Relaxed point defects in CsZr3Se6 (P-31m)

Each is one defect in a periodic cell, named by the atoms that it adds and removes. Nearby atoms may have rearranged, and its site needn't be the most stable one. Unless it was free, the lattice is the bulk crystal's, which may come from another functional.

One interstitial H atom (Cs4HSe24Zr12, net moment 1 μB), relaxed in r2SCAN with the lattice free:
41
Lattice="-0.0389 0.0673 -9.0996 -6.5478 -11.4768 9.1543 -13.2131 0.0678 -9.1543" pbc="T T T"
Cs -13.157 0.096 -13.68
Se -8.887 -0.067 -10.814
Se -15.408 -3.731 -10.676
Se -12.119 -1.883 -10.68
Zr -16.495 -5.665 -9.098
Zr -13.233 -3.81 -9.1
Zr -6.652 -3.684 -9.076
Zr -9.91 -1.829 -9.094
Zr -3.372 -1.79 -9.076
Zr -13.141 0.066 -9.13
Se -17.559 -11.326 -7.496
Se -17.569 -7.559 -7.525
Se -11.061 -7.574 -7.496
Se -14.318 -5.682 -7.525
Se -7.724 -5.639 -7.512
Se -11.039 -3.76 -7.522
Se -4.452 -3.706 -7.499
Se -7.743 -1.798 -7.525
Se -1.143 -1.839 -7.512
Se -14.325 -9.423 -7.198
Cs -6.533 -0.102 -4.551
Cs -9.94 -5.743 -4.526
Cs -3.349 -5.617 -4.529
Se -11.934 -9.523 -1.66
Se -15.421 -7.526 -1.686
Se -8.784 -3.845 -1.551
Se -2.166 -0.024 -1.551
Se -18.608 -9.525 -1.54
Se -8.746 -7.631 -1.526
Se -12.096 -5.765 -1.54
Se -5.501 -5.707 -1.522
Se -5.499 -1.894 -1.537
H -14.266 -9.525 -0.571
Zr -13.295 -11.207 0.011
Zr -16.221 -9.522 -0.022
Zr -13.292 -7.831 -0.022
Zr -9.923 -5.772 0.024
Zr -9.897 -9.518 0.06
Zr -6.519 -7.63 0.054
Se -11.007 -11.379 1.629
Se -7.66 -9.505 1.633
